Relaxed crystal structures

CsF (Pm-3m), relaxed in r2SCAN:
{"group": "Pm-3m", "cell": {"a": 3.636}, "sites": [["Cs", "1a", 0, 0, 0], ["F", "1b", 0.5, 0.5, 0.5]]}

Cs16TeF15 (Fm-3m), relaxed in r2SCAN:
{"group": "Fm-3m", "cell": {"a": 15.021}, "sites": [["Cs", "32f", 0.1374, 0.1374, 0.1374], ["Cs", "32f", 0.3804, 0.3804, 0.3804], ["Te", "4a", 0, 0, 0], ["F", "4b", 0.5, 0.5, 0.5], ["F", "8c", 0.25, 0.25, 0.25], ["F", "24d", 0, 0.25, 0.25], ["F", "24e", 0.2712, 0, 0]]}

Cs16IF15 (Fm-3m), relaxed in r2SCAN:
{"group": "Fm-3m", "cell": {"a": 15.006}, "sites": [["Cs", "32f", 0.1371, 0.1371, 0.1371], ["Cs", "32f", 0.3803, 0.3803, 0.3803], ["I", "4a", 0, 0, 0], ["F", "4b", 0.5, 0.5, 0.5], ["F", "8c", 0.25, 0.25, 0.25], ["F", "24d", 0, 0.25, 0.25], ["F", "24e", 0.2705, 0, 0]]}

Cs16IF15 (Fm-3m), relaxed in HSEsol:
{"group": "Fm-3m", "cell": {"a": 14.824}, "sites": [["Cs", "32f", 0.1377, 0.1377, 0.1377], ["Cs", "32f", 0.3808, 0.3808, 0.3808], ["I", "4a", 0, 0, 0], ["F", "4b", 0.5, 0.5, 0.5], ["F", "8c", 0.25, 0.25, 0.25], ["F", "24d", 0, 0.25, 0.25], ["F", "24e", 0.2732, 0, 0]]}

Cs16BrF15 (Fm-3m), relaxed in r2SCAN:
{"group": "Fm-3m", "cell": {"a": 14.81}, "sites": [["Cs", "32f", 0.1328, 0.1328, 0.1328], ["Cs", "32f", 0.3783, 0.3783, 0.3783], ["Br", "4a", 0, 0, 0], ["F", "4b", 0.5, 0.5, 0.5], ["F", "8c", 0.25, 0.25, 0.25], ["F", "24d", 0, 0.25, 0.25], ["F", "24e", 0.2619, 0, 0]]}

Cs16SeF15 (Fm-3m), relaxed in r2SCAN:
{"group": "Fm-3m", "cell": {"a": 14.833}, "sites": [["Cs", "32f", 0.1334, 0.1334, 0.1334], ["Cs", "32f", 0.3786, 0.3786, 0.3786], ["Se", "4a", 0, 0, 0], ["F", "4b", 0.5, 0.5, 0.5], ["F", "8c", 0.25, 0.25, 0.25], ["F", "24d", 0, 0.25, 0.25], ["F", "24e", 0.2632, 0, 0]]}

Cs16ClF15 (Fm-3m), relaxed in r2SCAN:
{"group": "Fm-3m", "cell": {"a": 14.721}, "sites": [["Cs", "32f", 0.1304, 0.1304, 0.1304], ["Cs", "32f", 0.3772, 0.3772, 0.3772], ["Cl", "4a", 0, 0, 0], ["F", "4b", 0.5, 0.5, 0.5], ["F", "8c", 0.25, 0.25, 0.25], ["F", "24d", 0, 0.25, 0.25], ["F", "24e", 0.2576, 0, 0]]}

CsI (Pm-3m), no spin, relaxed in r2SCAN:
{"group": "Pm-3m", "cell": {"a": 4.611}, "sites": [["Cs", "1a", 0, 0, 0], ["I", "1b", 0.5, 0.5, 0.5]]}

CsCl (Pm-3m), no spin, relaxed in r2SCAN:
{"group": "Pm-3m", "cell": {"a": 4.14}, "sites": [["Cs", "1a", 0, 0, 0], ["Cl", "1b", 0.5, 0.5, 0.5]]}

Cs16SF15 (Fm-3m), relaxed in r2SCAN:
{"group": "Fm-3m", "cell": {"a": 14.754}, "sites": [["Cs", "32f", 0.1314, 0.1314, 0.1314], ["Cs", "32f", 0.3777, 0.3777, 0.3777], ["S", "4a", 0, 0, 0], ["F", "4b", 0.5, 0.5, 0.5], ["F", "8c", 0.25, 0.25, 0.25], ["F", "24d", 0, 0.25, 0.25], ["F", "24e", 0.2592, 0, 0]]}

Cs16OF15 (R-3m), relaxed in r2SCAN:
{"group": "R-3m", "cell": {"a": 10.338, "c": 25.155}, "sites": [["Cs", "6c", 0, 0, 0.117], ["Cs", "6c", 0, 0, 0.383], ["Cs", "18h", 0.1604, 0.8396, 0.7058], ["Cs", "18h", 0.1617, 0.8383, 0.2056], ["O", "3a", 0, 0, 0], ["F", "3b", 0, 0, 0.5], ["F", "6c", 0, 0, 0.2479], ["F", "9d", 0.5, 0, 0.5], ["F", "9e", 0.5, 0, 0], ["F", "18h", 0.1665, 0.8335, 0.5829]]}
